Relaxed structures: FeSc on amorphous Al2O3

The learned potential PET-MAD made the oxide and the electrode by melting and quenching. DFT then relaxed the atoms toward forces of 0.1 eV/Å.

A periodic stack of oxide and electrode (Al58Fe33O87Sc33), relaxed in r2SCAN:
211
Lattice="10.5 0 0 0 10.5 0 0 0 25.4414" pbc="T T T"
O 7.374 8.404 0.175
Al 9.786 3.338 0.428
O 1.854 5.91 0.522
Al 0.201 6.363 0.716
O 6.798 5.617 0.769
O 1.086 3.239 1.061
O 4.037 4.585 1.238
O 4.143 1.706 1.269
O 8.992 1.938 1.381
O 9.756 4.952 1.357
O 6.45 3.088 1.473
O 2.412 9.6 1.466
Al 9.869 0.376 1.61
Al 4.837 10.412 1.599
O 6.62 0.219 1.655
Al 7.161 8.983 1.864
Al 2.742 5.548 1.981
O 0.257 7.631 2.002
Al 7.37 1.729 2.102
Al 4.772 3.156 2.062
O 5.389 8.633 2.093
O 0.812 1.044 2.285
O 8.92 9.549 2.357
Al 6.876 5.853 2.522
Al 1.773 8.347 2.502
O 3.03 7.165 2.736
O 7.694 7.428 2.72
Al 1.26 2.883 2.78
Al 2.353 0.378 2.915
Al 9.461 4.699 3.09
Al 9.356 7.876 3.166
O 4.119 0.077 3.267
O 7.747 4.517 3.337
Al 4.646 7.642 3.349
O 2.029 4.668 3.362
O 5.403 6.048 3.471
O 2.44 2.003 3.741
O 10.291 3.292 3.707
O 5.202 3.411 3.757
O 1.543 9.501 3.835
O 7.364 1.74 3.859
O 9.736 6.184 3.861
Al 7.016 3.375 4.542
O 9.688 0.685 4.819
Al 4.764 4.792 4.839
O 9.799 8.35 4.865
O 4.708 8.538 4.887
Al 4.693 10.328 4.924
Al 0.272 9.794 5.057
Al 10.067 2.376 5.215
Al 2.18 5.163 5.195
O 3.652 6.18 5.347
Al 7.877 0.79 5.466
Al 2.676 2.219 5.465
Al 9.901 6.657 5.539
O 3.331 3.826 5.646
O 6.177 0.248 5.743
O 6.282 4.513 5.739
O 8.444 2.847 5.787
O 3.405 0.65 5.872
O 0.815 5.79 6.055
O 1.048 2.503 6.157
Al 4.33 7.514 6.32
O 8.563 6.321 6.622
O 1.01 9.988 6.581
Al 6.999 5.402 7.146
O 5.796 6.877 7.123
O 3.176 8.46 7.217
Al 2.651 10.26 7.311
Sc 7.836 8.017 7.87
Sc 6.31 0.143 8.034
Sc 8.363 2.675 7.988
Sc 10.156 10.253 8.123
Sc 1.187 2.759 8.368
Sc 9.966 5.91 8.551
Sc 5.129 3.04 8.957
Sc 2.419 8.278 9.168
Sc 5.468 6.552 9.301
Fe 3.922 0.21 9.421
Fe 7.472 4.815 9.449
Fe 1.75 0.6 9.681
Fe 9.443 8.384 9.761
Fe 9.835 1.67 9.853
Fe 9.531 3.822 9.949
Fe 6.911 8.804 10.027
Fe 8.232 0.178 10.07
Fe 7.252 2.571 10.24
Fe 5.881 0.703 10.405
Fe 8.224 6.604 10.405
Fe 4.709 8.869 10.416
Fe 3.36 2.209 10.465
Sc 2.581 4.851 10.484
Fe 0.08 10.116 10.802
Fe 1.165 2.575 10.856
Fe 5.053 4.483 10.991
Fe 3.7 6.979 11.179
Sc 0.763 7.484 11.499
Sc 3.177 10.354 11.847
Fe 8.55 9.042 11.868
Sc 7.218 4.598 12.161
Sc 6.178 7.495 12.223
Fe 6.565 10.073 12.211
Sc 8.525 1.38 12.275
Sc 10.369 4.453 12.32
Sc 5.506 2.113 12.352
Fe 8.952 6.975 12.431
Fe 4.463 5.449 12.814
Sc 0.87 1.412 12.999
Fe 10.436 9.474 13.052
Sc 3.053 3.246 13.202
Fe 2.219 5.631 13.25
Sc 3.36 7.924 13.558
Fe 5.336 9.967 14.11
Fe 3.273 0.369 14.35
Fe 7.734 2.82 14.429
Sc 7.902 8.496 14.404
Fe 6.998 0.808 14.523
Fe 5.779 6.213 14.527
Sc 0.579 7.064 14.535
Fe 1.46 9.72 14.512
Fe 1.066 4.215 14.64
Fe 6.003 4.126 14.697
Sc 8.521 5.392 14.806
Fe 9.864 2.976 14.889
Sc 9.555 0.364 15.247
Fe 5.334 8.153 15.299
Sc 5.033 1.969 15.527
Sc 3.528 5.438 15.596
Sc 1.831 1.872 15.839
Sc 3.236 9.09 16.458
Sc 6.743 9.922 16.698
Sc 7.811 3.023 16.986
Sc 0.303 4.437 17.047
Sc 6.558 6.527 17.059
Sc 9.528 7.869 17.195
O 3.299 8.61 18.437
O 1.768 4.009 18.531
Al 2.597 5.703 18.514
O 9.36 3.731 18.551
Al 8.592 5.387 18.696
O 7.688 1.934 18.771
O 6.807 4.937 18.754
Al 4.982 8.935 18.869
O 6.634 9.766 18.9
O 5.825 7.358 19.167
Al 7.67 8.184 19.207
O 9.511 8.457 19.203
O 1.635 6.905 19.543
O 0.325 1.639 19.703
Al 5.534 5.697 19.699
Al 6.892 0.794 19.773
Al 9.142 2.279 19.782
Al 1.552 2.964 19.882
O 3.788 5.476 19.986
Al 2.786 8.298 20.119
O 9.604 5.868 20.162
Al 0.06 7.428 20.159
O 1.377 9.326 20.529
O 4.351 9.325 20.527
O 8.413 0.542 20.713
O 5.49 1.177 20.696
O 2.525 1.698 20.723
Al 1.124 0.516 20.832
O 7.514 8.291 21.067
O 1.523 4.268 21.189
O 9.537 3.192 21.308
Al 10.309 4.777 21.336
O 6.042 5.706 21.444
Al 4.111 1.873 21.46
Al 3.13 4.947 21.586
O 4.356 3.588 21.776
O 2.759 7.701 21.824
Al 8.182 9.775 21.924
O 0.077 7.477 21.989
Al 6.493 7.293 22.12
Al 5.061 9.949 22.056
O 7.207 3.107 22.439
Al 5.887 4.232 22.45
Al 1.351 8.72 22.388
O 0.667 0.025 22.511
O 6.69 10.404 22.67
O 5.16 8.248 22.771
O 4.151 0.824 22.898
O 9.623 5.127 22.91
Al 8.993 3.309 23.093
O 3.258 5.621 23.211
Al 9.298 6.888 23.192
O 8.943 8.889 23.22
Al 7.092 1.506 23.277
O 8.841 1.377 23.391
Al 3.631 7.429 23.409
O 7.435 6.744 23.511
Al 10.474 0.835 23.968
O 2.273 8.612 24.017
O 5.626 4.569 24.156
O 0.168 2.742 24.252
O 3.362 3.12 24.528
O 6.101 2.038 24.598
Al 4.416 1.531 24.718
O 1.735 0.852 24.794
O 8.398 3.693 24.805
Al 3.964 4.986 24.793
O 4.617 6.826 24.893
O 9.846 7.226 24.893
Al 8.962 8.806 24.946
Al 1.794 2.596 25.036
Al 6.42 6.923 25.041
Al 2.625 9.872 25.178
Al 6.746 3.861 25.348
O 4.337 10.271 25.277
O 9.91 10.242 25.369

A periodic stack of oxide and electrode (Al58Fe33O87Sc33), relaxed in r2SCAN:
211
Lattice="10.5 0 0 0 10.5 0 0 0 26.0431" pbc="T T T"
O 1.508 1.551 0.096
O 6.948 8.215 0.061
O 6.392 3.135 0.556
O 9.245 4.045 0.567
Al 3.038 5.439 0.553
Al 0.531 0.138 0.75
O 6.73 5.613 0.701
Al 5.899 1.441 0.818
O 4.154 0.979 0.933
O 3.177 3.717 0.892
O 9.959 7.726 1.141
O 1.902 9.459 1.079
Al 3.721 9.719 1.077
O 1.263 5.566 1.21
Al 2.826 2.135 1.294
Al 1.281 7.455 1.314
Al 7.63 4.251 1.411
Al 5.903 7.146 1.43
Al 10.416 4.704 1.841
O 4.304 6.179 1.787
O 5.139 8.961 1.868
O 10.435 0.855 2.237
O 6.47 0.97 2.399
O 8.228 9.322 2.497
O 9.275 5.764 2.71
O 6.915 7.117 2.842
Al 6.524 9.692 2.85
O 2.136 7.295 2.941
Al 8.908 7.62 2.868
O 2.498 1.83 3.015
O 0.39 3.598 3.118
O 7.757 3.723 3.058
Al 3.498 6.134 3.416
Al 9.512 10.296 3.403
O 10.331 8.617 3.524
Al 0.779 1.85 3.629
Al 7.005 2.234 3.714
O 2.929 4.503 4.03
O 8.27 0.955 4.16
O 5.239 2.578 4.157
Al 8.463 5.162 4.226
Al 3.418 2.733 4.304
Al 1.212 7.965 4.368
O 6.231 9.086 4.476
O 0.287 0.407 4.625
Al 1.072 4.503 4.641
Al 6.514 7.14 4.646
O 4.563 6.902 4.695
O 8.491 7.166 4.658
O 6.878 5.348 5.079
O 2.542 8.965 5.067
O 1.373 6.287 5.181
O 1.395 2.797 5.276
O 9.806 4.695 5.343
O 3.721 1.425 5.641
O 7.303 2.697 5.591
Al 8.161 1.06 5.95
Al 5.43 2.026 5.918
Al 3.727 7.876 5.914
Al 3.021 10.391 6.081
Al 8.817 7.928 6.226
O 0.24 8.31 6.204
Al 6.16 9.442 6.2
O 8.701 9.721 6.194
Al 10.479 10.204 6.258
O 6.449 0.633 6.487
Al 6.837 4.24 6.496
O 6.849 7.84 6.588
O 4.437 9.361 6.599
O 9.686 1.374 6.836
O 5.228 3.459 6.919
Al 1.207 6.89 6.883
O 1.544 0.295 7.02
Al 0.771 2.278 6.976
Al 9.585 4.827 7.169
O 2.858 7.286 7.313
O 9.041 6.629 7.455
O 0.71 5.531 7.878
Sc 7.168 6.674 8.429
Sc 4.929 4.253 8.772
Sc 8.584 2.877 9.154
Sc 1.515 0.324 9.256
Sc 1.344 3.986 9.361
Sc 3.148 7.635 9.413
Sc 10.06 6.454 9.517
Sc 8.967 9.907 9.973
Sc 4.632 1.31 10.095
Fe 7.946 7.329 10.723
Fe 6.553 3.394 10.817
Fe 7.955 5.124 10.92
Fe 2.926 5.458 10.908
Fe 4.229 3.787 11.038
Sc 5.996 9.275 11.047
Fe 7.455 1.362 11.107
Fe 10.085 1.915 11.106
Fe 9.914 4.225 11.076
Sc 5.506 6.146 11.08
Fe 2.975 9.926 11.127
Fe 0.775 0.228 11.577
Sc 0.648 8.203 11.679
Fe 1.197 5.261 12.113
Fe 8.363 8.786 12.213
Fe 5.33 2.034 12.28
Sc 2.442 2.23 12.284
Fe 8.953 0.314 12.491
Fe 4.274 0.131 12.681
Sc 3.432 7.791 12.777
Fe 6.324 4.638 12.915
Fe 0.191 3.142 12.994
Sc 8.214 3.04 13.068
Sc 9.344 5.939 13.116
Sc 3.803 4.831 13.387
Fe 1.942 9.819 13.444
Sc 6.687 0.082 13.626
Fe 0.297 0.832 13.668
Sc 6.712 7.443 13.775
Fe 1.261 6.782 13.906
Fe 1.296 4.566 14.397
Sc 9.77 8.804 14.477
Fe 4.71 9.139 14.591
Sc 5.487 2.687 14.737
Fe 8.038 5.057 15.131
Fe 5.926 5.323 15.065
Sc 3.23 0.826 15.165
Fe 0.947 2.371 15.213
Sc 8.738 1.065 15.495
Fe 3.052 3.504 15.459
Fe 9.73 3.733 15.452
Fe 2.792 5.99 15.487
Fe 4.68 7.057 15.603
Sc 2.201 8.488 15.553
Fe 0.737 0.245 15.806
Fe 6.601 9.268 15.911
Sc 0.004 6.098 16.251
Fe 6.152 0.768 16.464
Fe 4.59 4.508 16.629
Sc 7.476 3.439 16.939
Sc 7.022 6.88 17.07
Sc 4.643 9.237 17.336
Sc 1.661 3.781 17.362
Al 10.166 1.975 17.55
Sc 10.271 9.5 17.68
Sc 4.539 2.174 17.801
Sc 3.186 6.254 17.921
O 1.171 5.614 18.374
Sc 7.437 0.353 18.679
Al 5.651 4.542 18.776
O 0.682 2.703 18.895
O 3.772 8.096 19.043
O 8.876 9.6 19.145
O 6.765 7.108 19.196
O 0.796 8.977 19.415
O 5.123 2.948 19.809
Al 5.186 7.325 19.929
O 4.576 5.587 19.978
Al 0.612 5.957 19.99
Al 2.341 8.573 20.023
O 9.644 6.883 20.133
Al 9.739 8.741 20.436
Al 0.797 2.84 20.627
Al 7.893 6.831 20.557
O 6.883 0.527 20.743
O 1.989 6.929 20.709
Al 3.943 4.083 20.868
O 2.549 2.84 21.092
O 5.434 8.587 21.086
O 0.445 4.577 21.169
Al 5.894 1.953 21.278
O 8.155 8.392 21.363
O 2.716 9.581 21.44
O 7.225 5.601 21.519
O 10.223 1.885 21.609
Al 7.044 9.608 21.936
O 0.064 9.095 22.027
O 4.596 0.742 22.073
O 7.398 2.75 22.065
O 4.839 3.214 22.175
Al 4.403 9.384 22.251
O 3.388 5.142 22.369
Al 2.539 6.633 22.361
Al 8.749 1.69 22.46
Al 3.392 1.962 22.471
Al 1.433 10.055 22.588
Al 7.389 4.421 22.718
Al 0.178 4.856 22.911
O 8.187 0.112 23.083
O 0.899 6.471 23.141
O 1.907 1.109 23.215
O 3.522 7.869 23.161
O 5.901 9.334 23.359
O 9.009 4.641 23.525
Al 0.014 8.03 23.486
Al 4.357 4.291 23.615
O 6.181 4.401 24.017
O 3.388 2.846 24.088
O 1.384 9.064 24.125
O 0.703 3.703 24.255
O 8.96 2.081 24.371
O 9.154 7.799 24.43
Al 1.798 2.317 24.556
Al 8.326 0.515 24.821
Al 2.864 8.287 24.755
Al 9.521 3.627 24.914
Al 5.946 9.308 25.093
O 4.201 5.242 25.179
O 4.19 9.231 25.454
O 6.68 0.421 25.579
Al 5.757 4.601 25.709
O 9.49 10.152 25.87
O 2.448 7.137 25.966
Al 8.817 8.368 26.007

A periodic stack of oxide and electrode (Al58Fe33O87Sc33), relaxed in r2SCAN:
211
Lattice="10.5 0 0 0 10.5 0 0 0 25.9315" pbc="T T T"
O 4.002 5.474 0.126
Al 5.933 8.792 0.15
O 5.851 10.49 0.206
O 6.845 4.34 0.334
O 0.412 1.854 0.561
Al 5.165 4.226 0.571
Al 0.641 3.605 0.692
O 7.593 8.357 0.657
O 4.44 8.107 0.794
Al 5.69 1.459 1.009
Al 2.449 5.466 0.974
O 0.442 9.832 1.079
Al 7.912 3.708 1.511
O 9.671 4.163 1.535
O 2.191 3.844 1.696
O 1.712 6.866 1.734
Al 0.316 8.097 1.687
O 7.315 2.003 1.781
Al 0.64 0.814 2.042
O 9.288 7.177 2.29
O 4.587 1.562 2.387
O 4.891 4.169 2.365
O 6.139 6.991 2.498
Al 4.521 7.757 2.504
Al 7.68 7.946 2.489
Al 3.402 2.95 2.724
O 2.183 1.177 2.789
Al 9.455 5.483 2.828
O 7.751 4.801 2.959
Al 7.965 0.963 3.096
O 7.447 9.721 3.1
O 9.774 1.043 3.158
Al 6.018 5.332 3.207
Al 3.669 0.318 3.252
O 3.687 6.458 3.384
Al 1.87 6.827 3.545
O 0.855 8.389 3.506
O 4.158 9.169 3.463
O 0.447 5.61 3.758
O 3.004 3.186 4.493
O 7.76 7.531 4.474
O 7.833 1.591 4.772
O 4.253 0.69 4.873
O 5.87 5.541 4.928
Al 7.572 9.227 4.853
Al 9.763 1.036 5.028
Al 0.222 8.986 5.069
O 9.161 9.829 5.189
Al 3.979 6.279 5.333
O 2.171 6.595 5.274
O 0.96 0.068 5.426
Al 0.4 6.064 5.537
O 10.348 2.624 5.566
Al 1.524 3.171 5.561
Al 7.516 6.142 5.594
Al 3.915 2.137 5.749
O 9.162 5.357 5.668
Al 4.577 9.536 5.666
O 4.59 7.799 5.94
O 6.353 9.701 5.976
O 0.038 7.679 6.227
Al 7.012 2.086 6.41
O 1.041 4.63 6.436
O 5.305 2.868 6.494
O 2.38 2.075 6.691
Al 9.736 4.005 6.83
Al 1.778 0.185 7.026
O 3.946 5.423 6.957
O 3.488 10.095 6.985
O 8.027 3.401 7.099
O 7.206 6.441 7.29
Sc 5.363 7.103 7.787
Al 4.754 4.088 7.937
Sc 7.069 9.97 7.981
Sc 2.119 5.416 8.271
Sc 10.419 8.006 8.314
Sc 8.894 1.904 8.585
Sc 7.778 4.924 8.728
Sc 1.693 2.421 8.84
Sc 3.947 10.29 8.993
Fe 0.935 10.366 9.275
Fe 9.335 9.963 9.4
Fe 10.157 4.249 9.483
Fe 5.617 8.698 9.847
Fe 3.431 3.736 10.025
Sc 7.699 7.907 10.245
Sc 5.656 2.476 10.294
Fe 0.525 6.078 10.253
Sc 5.202 5.627 10.567
Sc 3.012 7.878 10.713
Fe 8.715 3.269 10.783
Sc 7.777 0.472 10.999
Fe 2.483 5.518 11.01
Fe 2.229 10.433 11.021
Sc 0.038 1.475 11.12
Fe 2.996 1.92 11.107
Sc 10.441 8.844 11.417
Fe 7.048 3.998 11.901
Sc 9.062 5.557 12.093
Sc 5.036 9.877 12.223
Sc 1.384 3.824 12.375
Sc 4.433 3.886 12.837
Fe 2.531 9.313 12.901
Fe 3.347 6.108 12.971
Fe 3.474 1.34 13.146
Sc 6.256 6.859 13.194
Sc 0.915 6.971 13.578
Sc 1.036 0.534 13.806
Sc 6.092 1.76 13.842
Sc 9.096 2.742 13.877
Fe 3.938 7.995 13.86
Sc 8.325 9.946 13.9
Fe 6.991 4.438 13.968
Fe 2.606 4.539 14.517
Fe 8.946 5.376 14.794
Fe 8.811 7.525 14.833
Fe 3.806 10.37 14.784
Fe 3.43 2.331 15.013
Fe 1.193 2.797 15.107
Fe 4.705 5.905 15.088
Fe 5.864 9.903 15.052
Fe 0.484 4.884 15.156
Fe 1.966 8.789 15.24
Fe 6.76 8.052 15.301
Fe 2.523 6.722 15.428
Fe 5.172 3.862 15.461
Fe 10.365 9.132 15.527
Fe 9.812 0.708 15.807
Fe 7.822 1.341 15.819
Fe 7.207 3.385 16.043
Sc 7.074 5.957 16.517
Sc 1.892 0.617 16.626
Sc 4.331 8.069 16.593
Sc 5.337 1.216 16.805
Sc 9.743 3.327 16.937
Sc 2.863 4.57 16.897
Sc 0.313 7.001 16.968
Sc 8.107 9.242 17.084
Al 7.373 3.928 18.567
O 3.967 8.015 18.679
O 5.372 0.217 18.767
O 8.979 3.282 18.907
O 2.247 5.225 18.895
O 1.155 7.791 18.977
Al 2.702 6.904 19.224
O 2.567 10.402 19.303
O 6.092 2.933 19.448
Al 8.816 6.816 19.411
O 0.893 2.567 19.483
O 8.378 8.597 19.532
Al 4.237 9.559 19.453
Al 1.057 9.417 19.581
O 10.377 0.226 19.688
O 7.482 5.568 19.698
Al 6.381 1.224 19.799
Al 9.677 2.05 19.924
O 3.27 2.762 19.868
O 8.076 1.002 20.027
Al 1.87 3.956 19.999
Al 2.129 1.427 20.101
O 4.784 5.257 20.337
Al 4.717 3.545 20.407
Al 8.883 9.992 20.415
Al 6.352 5.493 21.067
O 9.762 6.674 21.107
O 2.643 7.02 21.06
O 4.572 9.129 21.115
O 0.938 9.066 21.343
O 5.665 1.09 21.383
Al 0.93 7.322 21.535
O 9.828 2.673 21.64
O 1.675 1.156 21.776
O 1.762 4.12 21.777
O 6.914 3.949 21.934
O 5.978 6.978 22.024
Al 4.098 7.507 22.056
O 4.498 3.429 22.214
O 9.223 10.213 22.151
Al 5.036 10.233 22.52
Al 0.503 10.418 22.53
Al 8.468 3.338 22.588
Al 5.868 2.354 22.669
Al 0.982 2.607 22.689
Al 3.184 4.388 22.903
Al 9.419 6.254 22.85
O 6.7 9.645 23.117
O 0.607 6.727 23.211
O 7.553 1.922 23.324
Al 6.764 7.874 23.298
O 9.178 4.669 23.413
O 3.756 6.062 23.351
O 3.89 8.933 23.375
Al 8.137 0.236 23.467
O 4.763 1.178 23.607
O 0.178 1.417 23.771
O 8.425 7.5 23.765
O 2.478 3.066 23.957
O 0.94 9.539 24.02
Al 2.598 9.316 24.541
Al 3.541 1.796 24.711
O 5.779 7.598 24.715
Al 0.966 6.732 24.916
O 9.015 10.156 24.92
Al 4.14 6.928 25
O 2.478 7.613 25.131
Al 0.36 0.377 25.253
O 2.605 0.422 25.288
Al 8.854 8.424 25.326
O 1.17 5.102 25.682
O 4.675 2.615 25.913
O 10.285 7.594 25.871

A periodic stack of oxide and electrode (Al58Fe33O87Sc33), relaxed in r2SCAN:
211
Lattice="10.5 0 0 0 10.5 0 0 0 26.252" pbc="T T T"
Al 3.53 1.396 0.382
Al 9.247 5.36 0.383
Al 2.127 5.608 0.449
O 5.637 7.538 0.355
O 4.658 10.456 0.383
Al 4.097 8.557 0.508
Al 9.326 9.736 0.476
O 8.646 3.648 0.628
O 0.867 9.482 0.575
Al 5.912 3.32 0.664
Al 6.365 0.174 0.865
O 9.693 0.938 0.906
O 6.835 1.863 0.958
O 0.41 5.289 0.977
O 2.742 7.192 0.996
O 8.158 6.389 1.121
Al 1.025 0.679 1.271
Al 6.515 6.46 1.479
O 5.603 4.856 1.631
Al 8.734 2.228 1.776
O 2.545 4.578 1.898
O 2.711 1.426 2.008
O 9.198 8.853 1.99
O 3.798 9.01 2.31
Al 0.838 4.287 2.478
O 6.526 9.861 2.498
O 10.448 2.749 2.623
Al 4.112 4.906 2.629
Al 2.809 7.612 2.742
Al 7.783 8.663 3.025
O 0.613 0.157 3.088
O 6.666 7.261 3.078
O 7.939 1.927 3.312
Al 10.467 9.021 3.265
O 4.047 6.492 3.397
Al 4.949 9.78 3.4
Al 3.357 2.013 3.547
O 1.301 7.849 3.683
O 4.832 1.015 3.809
O 4.18 3.613 3.805
Al 0.38 1.644 4.032
O 0.788 4.854 4.145
Al 6.56 1.585 4.296
O 9.026 8.828 4.372
Al 5.558 7.06 4.477
O 1.929 2.427 4.554
O 5.019 8.735 4.792
O 8.504 4.372 5.292
O 7.025 0.31 5.41
Al 4.844 3.977 5.446
Al 10.007 5.085 5.367
O 6.189 2.866 5.51
O 5.412 5.622 5.499
Al 1.328 7.38 5.548
O 10.1 1.247 5.6
Al 1.978 4.158 5.564
O 7.111 7.415 5.758
O 10.081 6.808 5.865
Al 8.756 8.028 5.944
O 2.192 5.936 6.046
Al 8.526 0.539 6.249
O 1.659 8.854 6.302
Al 7.543 3.557 6.443
O 3.477 3.78 6.493
O 0.418 3.962 6.546
Sc 5.94 9.258 6.666
Al 10.262 2.391 7.019
Al 6.284 6.34 7.044
O 8.507 9.436 7.038
O 8.452 2.166 7.196
O 6.874 4.703 7.556
Sc 2.812 9.195 7.85
Sc 3.376 5.674 7.859
O 0.279 1.874 8.575
Fe 5.327 7.724 8.628
Sc 0.028 5.478 8.865
Sc 4.457 1.747 9.024
Sc 7.84 9.089 9.088
Al 0.564 0.289 9.533
Fe 4.983 9.891 9.54
Sc 6.764 4.937 9.643
Fe 3.385 7.445 9.714
Sc 8.748 2.183 9.785
Fe 2.848 10.284 10.128
Sc 1.508 2.905 10.197
Fe 2.414 5.456 10.208
Sc 1.114 8.084 10.407
Fe 6.505 0.632 10.543
Fe 6.11 7.646 10.597
Fe 9.285 4.471 10.817
Fe 4.732 5.927 10.775
Fe 4.225 3.814 10.929
Fe 6.188 2.699 11.087
Sc 8.701 6.874 11.221
Fe 0.595 5.396 11.39
Sc 9.155 10.169 11.555
Sc 3.987 8.656 11.901
Fe 6.609 9.37 11.863
Sc 4.292 1.109 12.022
Fe 7.663 3.929 12.136
Fe 2.509 3.478 12.335
Sc 1.473 0.446 12.677
Sc 3.137 5.986 12.779
Sc 10.065 3.048 12.891
Sc 6.211 6.348 13.112
Sc 7.254 1.355 13.333
Fe 9.074 5.65 13.443
Sc 0.739 7.864 13.522
Sc 5.056 3.522 13.604
Fe 0.749 5.276 13.603
Sc 8.316 8.391 13.832
Fe 5.71 9.535 13.898
Fe 2.796 2.396 14.184
Fe 3.229 9.235 14.37
Fe 7.792 4.044 14.486
Fe 4.919 0.963 14.749
Fe 2.422 4.493 14.764
Fe 4.531 7.676 14.905
Sc 9.539 0.243 15.093
Fe 4.224 5.563 15.232
Fe 1.201 9.557 15.336
Fe 2.697 0.695 15.405
Fe 7.759 6.184 15.448
Fe 6.637 8.014 15.597
Sc 0.726 2.606 15.694
Fe 7.101 10.12 15.723
Fe 6.302 2.229 15.774
Fe 8.521 2.415 15.774
Fe 6.042 4.58 15.784
Sc 10.128 5.311 15.877
Sc 2.114 7.261 16.188
Sc 3.89 3.027 16.748
Sc 9.223 8.095 16.81
Sc 4.727 9.947 16.752
O 0.305 6.79 17.295
Sc 5.806 6.372 17.493
Sc 1.13 0.106 17.623
Sc 7.887 4.045 17.557
Sc 7.532 0.833 17.81
Al 1.158 3.817 18.207
O 3.024 3.422 18.84
O 0.574 8.87 18.959
Al 0.286 6.945 19.128
O 7.068 5.796 19.211
Al 4.44 4.564 19.327
O 0.956 5.259 19.273
O 8.982 0.468 19.405
O 0.625 2.48 19.384
O 9.077 7.562 19.395
O 8.255 3.35 19.629
O 2.213 0.461 19.725
Al 9.497 2.107 19.949
Al 9.374 9.316 19.994
Al 4.183 0.057 20.065
Al 2.359 2.251 20.099
O 3.255 8.759 20.122
O 3.604 5.864 20.337
Al 1.626 9.366 20.294
Al 7.566 7.112 20.386
Al 7.217 4.527 20.477
O 5.562 3.928 20.711
Al 1.95 5.38 20.757
O 3.926 1.758 20.889
O 5.848 7.578 20.943
O 1.05 6.966 20.996
Al 4.08 7.461 20.971
O 7.929 8.882 21.071
O 2.022 3.628 21.264
O 0.141 9.66 21.286
O 7.832 5.767 21.691
O 4.922 10.025 21.685
O 9.507 2.099 21.754
Al 6.352 9.069 21.817
Al 5.107 2.61 21.874
O 6.599 1.924 22.407
O 3.581 7.884 22.627
Al 8.169 1.467 22.831
O 10.193 5.006 22.774
O 2.282 5.559 22.769
Al 0.705 6.547 22.773
Al 2.48 3.781 22.945
O 9.741 7.583 22.929
Al 9.998 9.369 22.873
Al 10.18 3.25 22.976
O 4.167 3.404 23.274
Al 8.609 6.19 23.33
O 8.489 10.258 23.311
Al 4.191 9.479 23.352
O 1.262 2.611 23.59
O 6.022 9.059 23.693
O 3.361 0.418 23.809
O 0.78 10.033 23.943
Al 3.178 6.722 24.012
O 8.848 2.605 24.055
O 4.904 5.991 24.136
Al 1.804 0.972 24.228
O 7.458 7.279 24.265
O 1.425 7.283 24.397
Al 7.826 9.041 24.553
Al 5.719 7.418 24.734
Al 4.596 4.304 24.784
O 8.874 5.214 24.89
O 3.924 8.297 24.98
Al 8.07 3.669 25.176
Al 0.79 8.73 25.215
O 6.351 3.96 25.298
O 2.947 5.109 25.252
O 9.512 8.729 25.264
O 1.889 1.26 25.973
O 7.548 9.879 26.116
O 4.324 2.916 26.245
